Relaxed structures from a DFT study of an adlayer of MeCp on Sc/Si-terminated ScSi(010) (axes c < a < b)

They can include metastable forms and reference structures, such as a clean host or a free molecule. Learned potentials proposed many of the starting structures, and made any amorphous part.

A slab (C6H7Sc32Si32), relaxed in rev-vdW-DF2 with the first 32 atoms held:
77
Lattice="10.8048 0 0 -0.896 10.7675 0 0 0 27.5" pbc="T T F"
Sc 0.619 0.673 6
Sc 6.022 0.673 6
Sc 3.096 3.365 6
Sc 8.499 3.365 6
Sc 0.171 6.057 6
Sc 5.574 6.057 6
Sc 2.648 8.749 6
Sc 8.051 8.749 6
Si 3.321 0.673 6.562
Si 8.723 0.673 6.562
Si 0.395 3.365 6.562
Si 5.798 3.365 6.562
Si 2.873 6.057 6.562
Si 8.275 6.057 6.562
Si -0.053 8.749 6.562
Si 5.35 8.749 6.562
Si 4.559 2.019 8.182
Si 9.961 2.019 8.182
Si 1.634 4.711 8.182
Si 7.036 4.711 8.182
Si 4.111 7.403 8.182
Si 9.514 7.403 8.182
Si 1.186 10.095 8.182
Si 6.588 10.095 8.182
Sc 1.858 2.019 8.744
Sc 7.26 2.019 8.744
Sc 4.335 4.711 8.744
Sc 9.738 4.711 8.744
Sc 1.41 7.403 8.744
Sc 6.812 7.403 8.744
Sc 3.887 10.095 8.744
Sc 9.289 10.095 8.744
Sc 4.564 2.021 10.933
Sc 1.638 4.715 10.939
Sc 7.036 4.705 10.931
Sc 4.109 7.401 10.938
Sc 9.515 7.407 10.933
Sc 1.181 10.094 10.932
Sc 9.956 2.013 10.954
Sc 6.591 10.097 10.954
Si 1.85 2.017 11.49
Si 7.269 2.009 11.525
Si 4.335 4.71 11.497
Si 9.736 4.702 11.49
Si 1.409 7.402 11.497
Si 6.816 7.409 11.489
Si 3.893 10.099 11.489
Si 9.279 10.102 11.526
Si 0.628 0.671 13.124
Si 6.013 0.675 13.137
Si 8.496 3.373 13.123
Si 8.054 8.74 13.137
Si 3.089 3.365 13.159
Si 0.172 6.05 13.159
Si 5.575 6.063 13.159
Si 2.655 8.751 13.159
Sc 3.32 0.673 13.558
Sc 0.384 3.353 13.619
Sc 5.794 3.37 13.57
Sc 2.874 6.059 13.578
Sc 8.274 6.056 13.558
Sc -0.047 8.746 13.57
Sc 5.358 8.757 13.585
Sc 8.722 0.672 13.96
H 0.767 2.415 15.775
H 10.209 3.664 15.766
C 9.589 1.62 16.139
C 9.867 0.224 16.178
C 7.59 0.481 16.246
C 8.174 1.77 16.177
C -0.206 2.724 16.222
H 7.646 2.723 16.203
C 7.74 10.294 16.247
H -0.838 10.553 16.204
H 6.525 0.271 16.302
H 7.626 9.214 16.302
H 0.037 2.997 17.262

A slab (C6H7Sc32Si32), relaxed in rev-vdW-DF2 with the first 32 atoms held:
77
Lattice="10.8048 0 0 -0.896 10.7675 0 0 0 27.5" pbc="T T F"
Sc 0.619 0.673 6
Sc 6.022 0.673 6
Sc 3.096 3.365 6
Sc 8.499 3.365 6
Sc 0.171 6.057 6
Sc 5.574 6.057 6
Sc 2.648 8.749 6
Sc 8.051 8.749 6
Si 3.321 0.673 6.562
Si 8.723 0.673 6.562
Si 0.395 3.365 6.562
Si 5.798 3.365 6.562
Si 2.873 6.057 6.562
Si 8.275 6.057 6.562
Si -0.053 8.749 6.562
Si 5.35 8.749 6.562
Si 4.559 2.019 8.182
Si 9.961 2.019 8.182
Si 1.634 4.711 8.182
Si 7.036 4.711 8.182
Si 4.111 7.403 8.182
Si 9.514 7.403 8.182
Si 1.186 10.095 8.182
Si 6.588 10.095 8.182
Sc 1.858 2.019 8.744
Sc 7.26 2.019 8.744
Sc 4.335 4.711 8.744
Sc 9.738 4.711 8.744
Sc 1.41 7.403 8.744
Sc 6.812 7.403 8.744
Sc 3.887 10.095 8.744
Sc 9.289 10.095 8.744
Sc 4.557 2.012 10.939
Sc 9.962 2.03 10.933
Sc 1.623 4.71 10.933
Sc 4.112 7.403 10.93
Sc 1.194 10.098 10.939
Sc 6.589 10.093 10.929
Sc 7.038 4.714 10.953
Sc 9.51 7.401 10.952
Si 1.859 2.018 11.495
Si 7.262 2.027 11.494
Si 4.337 4.712 11.481
Si 9.724 4.723 11.53
Si 1.402 7.401 11.494
Si 6.819 7.397 11.524
Si 3.893 10.09 11.507
Si 9.29 10.093 11.481
Si 8.499 3.363 13.142
Si 0.174 6.057 13.143
Si 5.558 6.054 13.113
Si 8.054 8.764 13.111
Si 0.62 0.666 13.158
Si 6.025 0.675 13.165
Si 3.103 3.366 13.158
Si 2.647 8.745 13.166
Sc 3.319 0.675 13.581
Sc 8.728 0.676 13.554
Sc 0.402 3.359 13.571
Sc 5.804 3.378 13.588
Sc 2.869 6.053 13.555
Sc -0.065 8.741 13.587
Sc 5.362 8.739 13.604
Sc 8.249 6.08 13.956
H 5.252 7.633 15.804
H 6.508 8.97 15.785
C 7.284 6.984 16.141
C 8.396 4.963 16.244
H 6.152 5.059 16.218
C 7.114 5.57 16.17
C 9.366 5.991 16.246
C 8.685 7.235 16.174
H 9.138 8.226 16.227
H 8.59 3.895 16.291
H -0.362 5.857 16.297
C 6.199 8.008 16.251
H 5.955 8.255 17.298

A slab (C6H7Sc32Si32), relaxed in rev-vdW-DF2 with the first 32 atoms held:
77
Lattice="10.8048 0 0 -0.896 10.7675 0 0 0 27.5" pbc="T T F"
Sc 0.619 0.673 6
Sc 6.022 0.673 6
Sc 3.096 3.365 6
Sc 8.499 3.365 6
Sc 0.171 6.057 6
Sc 5.574 6.057 6
Sc 2.648 8.749 6
Sc 8.051 8.749 6
Si 3.321 0.673 6.562
Si 8.723 0.673 6.562
Si 0.395 3.365 6.562
Si 5.798 3.365 6.562
Si 2.873 6.057 6.562
Si 8.275 6.057 6.562
Si -0.053 8.749 6.562
Si 5.35 8.749 6.562
Si 4.559 2.019 8.182
Si 9.961 2.019 8.182
Si 1.634 4.711 8.182
Si 7.036 4.711 8.182
Si 4.111 7.403 8.182
Si 9.514 7.403 8.182
Si 1.186 10.095 8.182
Si 6.588 10.095 8.182
Sc 1.858 2.019 8.744
Sc 7.26 2.019 8.744
Sc 4.335 4.711 8.744
Sc 9.738 4.711 8.744
Sc 1.41 7.403 8.744
Sc 6.812 7.403 8.744
Sc 3.887 10.095 8.744
Sc 9.289 10.095 8.744
Sc 9.957 2.017 10.933
Sc 1.639 4.711 10.932
Sc 4.109 7.399 10.932
Sc 9.516 7.405 10.938
Sc 1.182 10.091 10.939
Sc 6.589 10.101 10.931
Sc 4.564 2.025 10.954
Sc 7.034 4.708 10.954
Si 1.866 2.021 11.491
Si 7.252 2.029 11.525
Si 4.345 4.704 11.526
Si 9.732 4.706 11.489
Si 1.411 7.403 11.497
Si 6.808 7.397 11.489
Si 3.888 10.104 11.491
Si 9.29 10.095 11.497
Si 6.025 0.666 13.124
Si 3.088 3.367 13.124
Si 8.508 3.363 13.137
Si 5.571 6.067 13.136
Si 0.627 0.673 13.16
Si 0.165 6.055 13.159
Si 8.05 8.743 13.159
Si 2.648 8.756 13.159
Sc 3.333 0.685 13.62
Sc 8.727 0.668 13.57
Sc 0.396 3.365 13.558
Sc 8.267 6.048 13.586
Sc 2.867 6.06 13.57
Sc -0.054 8.747 13.578
Sc 5.35 8.75 13.558
Sc 5.798 3.369 13.96
H 4.323 0.374 15.761
H 2.954 1.616 15.784
C 4.936 2.419 16.139
C 3.932 1.31 16.223
H 6.885 1.327 16.204
C 6.352 2.276 16.177
C 6.929 3.568 16.245
C 4.651 3.814 16.178
H 3.653 4.247 16.203
C 5.878 4.518 16.246
H 7.994 3.784 16.301
H 5.986 5.598 16.301
H 3.698 1.032 17.264

A slab (C6H7Sc32Si32), relaxed in rev-vdW-DF2 with the first 32 atoms held:
77
Lattice="10.8048 0 0 -0.896 10.7675 0 0 0 27.5" pbc="T T F"
Sc 0.619 0.673 6
Sc 6.022 0.673 6
Sc 3.096 3.365 6
Sc 8.499 3.365 6
Sc 0.171 6.057 6
Sc 5.574 6.057 6
Sc 2.648 8.749 6
Sc 8.051 8.749 6
Si 3.321 0.673 6.562
Si 8.723 0.673 6.562
Si 0.395 3.365 6.562
Si 5.798 3.365 6.562
Si 2.873 6.057 6.562
Si 8.275 6.057 6.562
Si -0.053 8.749 6.562
Si 5.35 8.749 6.562
Si 4.559 2.019 8.182
Si 9.961 2.019 8.182
Si 1.634 4.711 8.182
Si 7.036 4.711 8.182
Si 4.111 7.403 8.182
Si 9.514 7.403 8.182
Si 1.186 10.095 8.182
Si 6.588 10.095 8.182
Sc 1.858 2.019 8.744
Sc 7.26 2.019 8.744
Sc 4.335 4.711 8.744
Sc 9.738 4.711 8.744
Sc 1.41 7.403 8.744
Sc 6.812 7.403 8.744
Sc 3.887 10.095 8.744
Sc 9.289 10.095 8.744
Sc 9.964 2.019 10.93
Sc 1.635 4.71 10.929
Sc 7.045 4.714 10.94
Sc 4.113 7.415 10.933
Sc 9.512 7.396 10.939
Sc 6.579 10.094 10.933
Sc 4.557 2.018 10.952
Sc 1.189 10.099 10.953
Si 1.866 2.013 11.524
Si 7.254 2.017 11.493
Si 4.336 4.71 11.481
Si 9.744 4.707 11.507
Si 1.413 7.412 11.494
Si 6.814 7.403 11.495
Si 3.875 10.108 11.53
Si 9.293 10.096 11.482
Si 0.608 0.67 13.115
Si 6.028 0.673 13.141
Si 3.1 3.382 13.111
Si 2.65 8.748 13.144
Si 8.499 3.362 13.165
Si 0.176 6.059 13.165
Si 5.575 6.05 13.158
Si 8.059 8.749 13.158
Sc 8.722 0.669 13.555
Sc 0.408 3.355 13.604
Sc 5.786 3.357 13.588
Sc 2.878 6.061 13.555
Sc 8.274 6.059 13.581
Sc 5.358 8.743 13.571
Sc -0.045 8.761 13.587
Sc 3.303 0.701 13.956
H 0.299 2.223 15.803
H 1.535 3.577 15.793
C 2.341 1.603 16.141
C 2.197 0.187 16.178
C 4.441 0.646 16.241
C 3.739 1.878 16.166
H 4.175 2.877 16.211
H 0.347 10.428 16.233
C 2.593 10.369 16.247
H 5.52 0.532 16.286
C 1.24 2.609 16.254
H 2.806 9.305 16.3
H 0.99 2.846 17.302

A slab (C6H7Sc32Si32), relaxed in rev-vdW-DF2 with the first 32 atoms held:
77
Lattice="10.8048 0 0 -0.896 10.7675 0 0 0 27.5" pbc="T T F"
Sc 0.619 0.673 6
Sc 6.022 0.673 6
Sc 3.096 3.365 6
Sc 8.499 3.365 6
Sc 0.171 6.057 6
Sc 5.574 6.057 6
Sc 2.648 8.749 6
Sc 8.051 8.749 6
Si 3.321 0.673 6.562
Si 8.723 0.673 6.562
Si 0.395 3.365 6.562
Si 5.798 3.365 6.562
Si 2.873 6.057 6.562
Si 8.275 6.057 6.562
Si -0.053 8.749 6.562
Si 5.35 8.749 6.562
Si 4.559 2.019 8.182
Si 9.961 2.019 8.182
Si 1.634 4.711 8.182
Si 7.036 4.711 8.182
Si 4.111 7.403 8.182
Si 9.514 7.403 8.182
Si 1.186 10.095 8.182
Si 6.588 10.095 8.182
Sc 1.858 2.019 8.744
Sc 7.26 2.019 8.744
Sc 4.335 4.711 8.744
Sc 9.738 4.711 8.744
Sc 1.41 7.403 8.744
Sc 6.812 7.403 8.744
Sc 3.887 10.095 8.744
Sc 9.289 10.095 8.744
Sc 4.559 2.027 10.933
Sc 9.958 2.01 10.94
Sc 7.024 4.708 10.933
Sc 9.513 7.401 10.929
Sc 1.186 10.091 10.93
Sc 6.595 10.096 10.939
Sc 1.634 4.712 10.952
Sc 4.106 7.398 10.953
Si 1.859 2.024 11.493
Si 7.26 2.017 11.495
Si 4.32 4.721 11.53
Si 9.737 4.71 11.48
Si 1.415 7.395 11.524
Si 6.803 7.398 11.495
Si 3.885 10.09 11.483
Si 9.294 10.088 11.507
Si 3.097 3.357 13.139
Si 0.152 6.052 13.109
Si 5.573 6.055 13.145
Si 2.651 8.759 13.116
Si 0.622 0.673 13.165
Si 6.021 0.664 13.158
Si 8.505 3.364 13.158
Si 8.048 8.744 13.165
Sc 3.324 0.673 13.555
Sc 8.721 0.674 13.581
Sc 0.402 3.378 13.588
Sc 5.804 3.356 13.571
Sc 8.269 6.051 13.555
Sc -0.043 8.736 13.604
Sc 5.337 8.739 13.587
Sc 2.838 6.068 13.956
H -0.174 7.603 15.793
H 1.082 8.938 15.802
C 1.856 6.949 16.14
C 2.967 4.927 16.237
H 0.722 5.025 16.201
C 1.686 5.535 16.16
C 3.937 5.954 16.25
C 3.257 7.199 16.182
H 3.71 8.189 16.241
H 3.162 3.859 16.28
H 5.014 5.82 16.305
C 0.77 7.971 16.253
H 0.514 8.202 17.301

A slab (C12H14Sc32Si32), relaxed in rev-vdW-DF2 with the first 32 atoms held:
90
Lattice="10.8048 0 0 -0.896 10.7675 0 0 0 27.5" pbc="T T F"
Sc 0.619 0.673 6
Sc 6.022 0.673 6
Sc 3.096 3.365 6
Sc 8.499 3.365 6
Sc 0.171 6.057 6
Sc 5.574 6.057 6
Sc 2.648 8.749 6
Sc 8.051 8.749 6
Si 3.321 0.673 6.562
Si 8.723 0.673 6.562
Si 0.395 3.365 6.562
Si 5.798 3.365 6.562
Si 2.873 6.057 6.562
Si 8.275 6.057 6.562
Si -0.053 8.749 6.562
Si 5.35 8.749 6.562
Si 4.559 2.019 8.182
Si 9.961 2.019 8.182
Si 1.634 4.711 8.182
Si 7.036 4.711 8.182
Si 4.111 7.403 8.182
Si 9.514 7.403 8.182
Si 1.186 10.095 8.182
Si 6.588 10.095 8.182
Sc 1.858 2.019 8.744
Sc 7.26 2.019 8.744
Sc 4.335 4.711 8.744
Sc 9.738 4.711 8.744
Sc 1.41 7.403 8.744
Sc 6.812 7.403 8.744
Sc 3.887 10.095 8.744
Sc 9.289 10.095 8.744
Sc 9.965 2.03 10.923
Sc 1.624 4.708 10.923
Sc 4.114 7.414 10.923
Sc 6.579 10.092 10.923
Sc 4.554 2.009 10.95
Sc 7.047 4.718 10.95
Sc 9.509 7.392 10.95
Sc 1.197 10.102 10.95
Si 1.867 2.012 11.519
Si 7.256 2.024 11.492
Si 4.338 4.71 11.47
Si 9.73 4.718 11.54
Si 1.406 7.408 11.492
Si 6.821 7.396 11.519
Si 3.88 10.102 11.54
Si 9.292 10.094 11.47
Si 0.608 0.663 13.112
Si 6.031 0.673 13.148
Si 3.105 3.38 13.111
Si 8.5 3.359 13.15
Si 5.563 6.047 13.112
Si 0.18 6.057 13.148
Si 8.059 8.764 13.111
Si 2.649 8.742 13.15
Sc 8.726 0.672 13.538
Sc 2.876 6.056 13.538
Sc 0.414 3.348 13.599
Sc 5.793 3.369 13.597
Sc 5.368 8.732 13.599
Sc -0.057 8.753 13.597
Sc 3.3 0.699 13.963
Sc 8.255 6.083 13.963
H 0.28 2.199 15.787
H 1.506 3.562 15.807
H 5.235 7.585 15.787
H 6.462 8.947 15.807
C 2.322 1.591 16.149
C 7.276 6.976 16.149
C 2.192 0.173 16.183
C 3.716 1.879 16.177
H 4.142 2.883 16.221
H 6.195 5.023 16.236
C 7.145 5.558 16.183
C 8.671 7.262 16.177
H 9.098 8.265 16.221
H 0.347 10.405 16.236
H 5.512 0.551 16.297
C 4.431 0.655 16.25
C 1.211 2.588 16.257
H 8.664 3.921 16.304
C 8.442 4.984 16.254
H -0.34 5.932 16.297
C 9.384 6.037 16.251
C 6.166 7.973 16.257
H 2.818 9.306 16.304
C 2.594 10.368 16.254
H 0.944 2.814 17.303
H 5.899 8.199 17.304

A slab (C12H14Sc32Si32), relaxed in rev-vdW-DF2 with the first 32 atoms held:
90
Lattice="10.8048 0 0 -0.896 10.7675 0 0 0 27.5" pbc="T T F"
Sc 0.619 0.673 6
Sc 6.022 0.673 6
Sc 3.096 3.365 6
Sc 8.499 3.365 6
Sc 0.171 6.057 6
Sc 5.574 6.057 6
Sc 2.648 8.749 6
Sc 8.051 8.749 6
Si 3.321 0.673 6.562
Si 8.723 0.673 6.562
Si 0.395 3.365 6.562
Si 5.798 3.365 6.562
Si 2.873 6.057 6.562
Si 8.275 6.057 6.562
Si -0.053 8.749 6.562
Si 5.35 8.749 6.562
Si 4.559 2.019 8.182
Si 9.961 2.019 8.182
Si 1.634 4.711 8.182
Si 7.036 4.711 8.182
Si 4.111 7.403 8.182
Si 9.514 7.403 8.182
Si 1.186 10.095 8.182
Si 6.588 10.095 8.182
Sc 1.858 2.019 8.744
Sc 7.26 2.019 8.744
Sc 4.335 4.711 8.744
Sc 9.738 4.711 8.744
Sc 1.41 7.403 8.744
Sc 6.812 7.403 8.744
Sc 3.887 10.095 8.744
Sc 9.289 10.095 8.744
Sc 4.556 2.015 10.922
Sc 1.629 4.705 10.95
Sc 7.044 4.719 10.926
Sc 9.51 7.398 10.922
Sc 1.194 10.103 10.926
Sc 6.583 10.089 10.95
Sc 9.97 2.028 10.952
Sc 4.12 7.412 10.952
Si 1.849 2.027 11.524
Si 7.267 2.019 11.485
Si 4.335 4.717 11.485
Si 9.747 4.702 11.524
Si 1.417 7.403 11.485
Si 6.803 7.411 11.524
Si 3.897 10.086 11.524
Si 9.289 10.101 11.485
Si 0.616 0.669 13.142
Si 6.023 0.687 13.12
Si 3.111 3.367 13.12
Si 8.496 3.361 13.142
Si 0.173 6.07 13.12
Si 5.571 6.053 13.142
Si 2.646 8.745 13.142
Si 8.065 8.751 13.12
Sc 5.799 3.366 13.544
Sc -0.051 8.75 13.544
Sc 3.324 0.677 13.566
Sc 8.718 0.667 13.623
Sc 2.867 6.051 13.623
Sc 8.279 6.061 13.566
Sc 0.408 3.377 13.968
Sc 5.362 8.761 13.968
H 7.772 1.005 15.757
H 3.282 5.14 15.758
H 1.916 6.391 15.755
H 8.239 10.518 15.756
C 1.302 4.352 16.138
C 6.258 9.734 16.138
H 5.217 0.077 16.205
C 8.167 0.066 16.212
H 2.574 2.516 16.205
C 1.578 2.956 16.185
C -0.112 4.505 16.184
C 2.312 5.454 16.212
H 10.167 5.458 16.205
H 7.526 7.895 16.204
C 6.531 8.337 16.184
C 4.844 9.89 16.185
H 0.237 1.181 16.324
C 0.348 2.26 16.264
H 9.042 3.015 16.325
C 10.107 3.219 16.264
H 5.186 6.566 16.324
C 5.299 7.645 16.264
H 3.19 8.403 16.324
C 4.255 8.605 16.264
H 8.422 0.343 17.249
H 2.566 5.733 17.249

A slab (C12H14Sc32Si32), relaxed in rev-vdW-DF2 with the first 32 atoms held:
90
Lattice="10.8048 0 0 -0.896 10.7675 0 0 0 27.5" pbc="T T F"
Sc 0.619 0.673 6
Sc 6.022 0.673 6
Sc 3.096 3.365 6
Sc 8.499 3.365 6
Sc 0.171 6.057 6
Sc 5.574 6.057 6
Sc 2.648 8.749 6
Sc 8.051 8.749 6
Si 3.321 0.673 6.562
Si 8.723 0.673 6.562
Si 0.395 3.365 6.562
Si 5.798 3.365 6.562
Si 2.873 6.057 6.562
Si 8.275 6.057 6.562
Si -0.053 8.749 6.562
Si 5.35 8.749 6.562
Si 4.559 2.019 8.182
Si 9.961 2.019 8.182
Si 1.634 4.711 8.182
Si 7.036 4.711 8.182
Si 4.111 7.403 8.182
Si 9.514 7.403 8.182
Si 1.186 10.095 8.182
Si 6.588 10.095 8.182
Sc 1.858 2.019 8.744
Sc 7.26 2.019 8.744
Sc 4.335 4.711 8.744
Sc 9.738 4.711 8.744
Sc 1.41 7.403 8.744
Sc 6.812 7.403 8.744
Sc 3.887 10.095 8.744
Sc 9.289 10.095 8.744
Sc 4.563 2.033 10.927
Sc 7.028 4.7 10.924
Sc 4.108 7.398 10.948
Sc 9.52 7.402 10.924
Sc 1.181 10.092 10.92
Sc 9.954 2.002 10.951
Sc 1.642 4.718 10.953
Sc 6.6 10.096 10.951
Si 1.852 2.025 11.492
Si 7.268 2.004 11.52
Si 4.322 4.722 11.53
Si 9.741 4.7 11.484
Si 1.417 7.393 11.522
Si 6.812 7.402 11.484
Si 3.893 10.099 11.471
Si 9.285 10.092 11.534
Si 0.63 0.667 13.13
Si 6.011 0.666 13.134
Si 8.499 3.362 13.124
Si 0.168 6.043 13.129
Si 5.588 6.058 13.135
Si 8.056 8.725 13.139
Si 2.657 8.771 13.096
Si 3.088 3.369 13.154
Sc 3.323 0.678 13.539
Sc 8.277 6.044 13.543
Sc 0.386 3.355 13.629
Sc 5.801 3.36 13.567
Sc -0.032 8.735 13.596
Sc 5.342 8.744 13.598
Sc 8.714 0.648 13.962
Sc 2.879 6.11 13.962
H 1.174 9.05 15.73
H 0.712 2.402 15.807
H 10.124 3.618 15.754
H -0.06 7.701 15.863
C 1.991 7.094 16.148
C 3.394 7.346 16.137
C 9.847 0.19 16.189
C 7.566 0.406 16.239
C 9.544 1.58 16.155
C 8.126 1.707 16.181
H 7.582 2.649 16.21
C 10.532 2.7 16.238
C 1.824 5.685 16.218
C 4.075 6.104 16.227
H 3.847 8.34 16.167
C 7.733 10.237 16.244
H -0.851 10.537 16.217
H 6.503 0.178 16.289
H 3.303 4.009 16.34
C 3.106 5.076 16.272
H 0.863 5.183 16.29
H 5.153 5.972 16.254
C 0.897 8.108 16.256
H 7.638 9.155 16.293
H -0.05 2.998 17.277
H 0.689 8.4 17.3

A slab (C12H14Sc32Si32), relaxed in rev-vdW-DF2 with the first 32 atoms held:
90
Lattice="10.8048 0 0 -0.896 10.7675 0 0 0 27.5" pbc="T T F"
Sc 0.619 0.673 6
Sc 6.022 0.673 6
Sc 3.096 3.365 6
Sc 8.499 3.365 6
Sc 0.171 6.057 6
Sc 5.574 6.057 6
Sc 2.648 8.749 6
Sc 8.051 8.749 6
Si 3.321 0.673 6.562
Si 8.723 0.673 6.562
Si 0.395 3.365 6.562
Si 5.798 3.365 6.562
Si 2.873 6.057 6.562
Si 8.275 6.057 6.562
Si -0.053 8.749 6.562
Si 5.35 8.749 6.562
Si 4.559 2.019 8.182
Si 9.961 2.019 8.182
Si 1.634 4.711 8.182
Si 7.036 4.711 8.182
Si 4.111 7.403 8.182
Si 9.514 7.403 8.182
Si 1.186 10.095 8.182
Si 6.588 10.095 8.182
Sc 1.858 2.019 8.744
Sc 7.26 2.019 8.744
Sc 4.335 4.711 8.744
Sc 9.738 4.711 8.744
Sc 1.41 7.403 8.744
Sc 6.812 7.403 8.744
Sc 3.887 10.095 8.744
Sc 9.289 10.095 8.744
Sc 4.547 2.017 10.923
Sc 7.038 4.722 10.923
Sc 9.502 7.4 10.923
Sc 1.187 10.106 10.923
Sc 9.971 2.026 10.95
Sc 1.627 4.701 10.95
Sc 4.12 7.41 10.95
Sc 6.582 10.085 10.951
Si 1.849 2.027 11.54
Si 7.26 2.018 11.469
Si 4.329 4.716 11.492
Si 9.744 4.705 11.519
Si 1.41 7.402 11.469
Si 6.803 7.411 11.54
Si 3.894 10.089 11.519
Si 9.283 10.1 11.492
Si 0.618 0.667 13.15
Si 6.028 0.688 13.112
Si 8.484 3.356 13.11
Si 0.178 6.072 13.112
Si 5.572 6.051 13.149
Si 2.634 8.74 13.11
Si 3.102 3.366 13.15
Si 8.056 8.75 13.15
Sc 5.798 3.364 13.538
Sc -0.053 8.748 13.538
Sc 3.337 0.657 13.599
Sc 8.717 0.679 13.598
Sc 8.291 6.04 13.599
Sc 2.867 6.063 13.597
Sc 0.368 3.389 13.963
Sc 5.323 8.774 13.964
H 4.422 0.869 15.799
H 8.142 4.889 15.786
H 9.372 6.25 15.805
H 2.295 10.276 15.788
C 10.182 4.277 16.148
C 4.335 9.663 16.148
H 7.057 0.177 16.233
H 9.099 2.325 16.226
C 10.05 2.859 16.177
C 0.773 4.561 16.183
H 1.2 5.564 16.231
H 3.245 7.715 16.224
C 4.198 8.245 16.177
C 5.73 9.944 16.184
H 0.762 1.22 16.301
C 0.54 2.283 16.253
H 2.565 3.228 16.306
C 1.485 3.335 16.256
C 9.074 5.276 16.255
H 5.71 6.602 16.301
C 5.492 7.666 16.253
H 7.519 8.606 16.307
C 6.439 8.715 16.256
C 3.228 10.665 16.254
H 3.86 0.13 17.299
H 8.807 5.504 17.302

A slab (C18H21Sc32Si32), relaxed in rev-vdW-DF2 with the first 32 atoms held:
103
Lattice="10.8048 0 0 -0.896 10.7675 0 0 0 27.5" pbc="T T F"
Sc 0.619 0.673 6
Sc 6.022 0.673 6
Sc 3.096 3.365 6
Sc 8.499 3.365 6
Sc 0.171 6.057 6
Sc 5.574 6.057 6
Sc 2.648 8.749 6
Sc 8.051 8.749 6
Si 3.321 0.673 6.562
Si 8.723 0.673 6.562
Si 0.395 3.365 6.562
Si 5.798 3.365 6.562
Si 2.873 6.057 6.562
Si 8.275 6.057 6.562
Si -0.053 8.749 6.562
Si 5.35 8.749 6.562
Si 4.559 2.019 8.182
Si 9.961 2.019 8.182
Si 1.634 4.711 8.182
Si 7.036 4.711 8.182
Si 4.111 7.403 8.182
Si 9.514 7.403 8.182
Si 1.186 10.095 8.182
Si 6.588 10.095 8.182
Sc 1.858 2.019 8.744
Sc 7.26 2.019 8.744
Sc 4.335 4.711 8.744
Sc 9.738 4.711 8.744
Sc 1.41 7.403 8.744
Sc 6.812 7.403 8.744
Sc 3.887 10.095 8.744
Sc 9.289 10.095 8.744
Sc 4.572 2.024 10.945
Sc 9.951 2.021 10.914
Sc 1.633 4.722 10.932
Sc 9.511 7.394 10.937
Sc 1.197 10.09 10.912
Sc 7.034 4.709 10.953
Sc 4.112 7.419 10.955
Sc 6.576 10.098 10.962
Si 1.869 2.033 11.46
Si 7.251 2.014 11.522
Si 4.341 4.718 11.517
Si 9.742 4.705 11.501
Si 1.41 7.409 11.508
Si 6.805 7.414 11.519
Si 3.892 10.105 11.543
Si 9.272 10.082 11.47
Si 0.631 0.663 12.983
Si 6.031 0.684 13.126
Si 8.496 3.349 13.09
Si 3.087 3.378 13.099
Si 5.574 6.078 13.111
Si 8.054 8.746 13.146
Si 2.643 8.769 13.137
Si 0.173 6.044 13.188
Sc 8.277 6.029 13.605
Sc 2.868 6.077 13.61
Sc -0.055 8.783 13.606
Sc 3.254 0.709 13.653
Sc 8.831 0.685 13.705
Sc 0.395 3.283 13.657
Sc 5.783 3.352 13.965
Sc 5.359 8.752 14.025
H 8.739 4.865 15.624
H 2.369 7.385 15.726
H 7.548 6.257 15.786
H 9.758 8.748 15.806
H 4.901 5.604 15.907
H 6.891 0.333 16.001
C 10.362 2.115 15.99
C 0.96 2.267 16.045
H 0.752 8.958 15.981
H 3.416 10.278 16.046
C 10.071 0.716 16.065
H 9.641 2.924 16.085
C 6.694 4.29 16.108
C 5.307 4.616 16.057
C 4.301 9.648 16.117
C 5.657 10.078 16.119
C 0.498 0.019 16.195
C 1.54 0.971 16.168
H 1.479 3.221 16.162
H 3.475 3.363 16.226
C 4.556 3.433 16.202
C 7.844 5.254 16.164
H 9.091 0.281 16.284
C 5.46 2.358 16.33
C 6.778 2.88 16.272
C -0.24 9.303 16.339
H 2.595 0.763 16.38
H 7.693 2.317 16.432
C 4.272 8.249 16.366
C 6.469 8.947 16.353
H 7.552 8.934 16.442
H 5.192 1.329 16.534
C 5.62 7.833 16.51
C 3.053 7.41 16.608
H 5.935 6.849 16.825
H 3.311 6.383 16.905
H 8.188 5.441 17.197
H 2.436 7.827 17.422
H -0.31 8.956 17.384
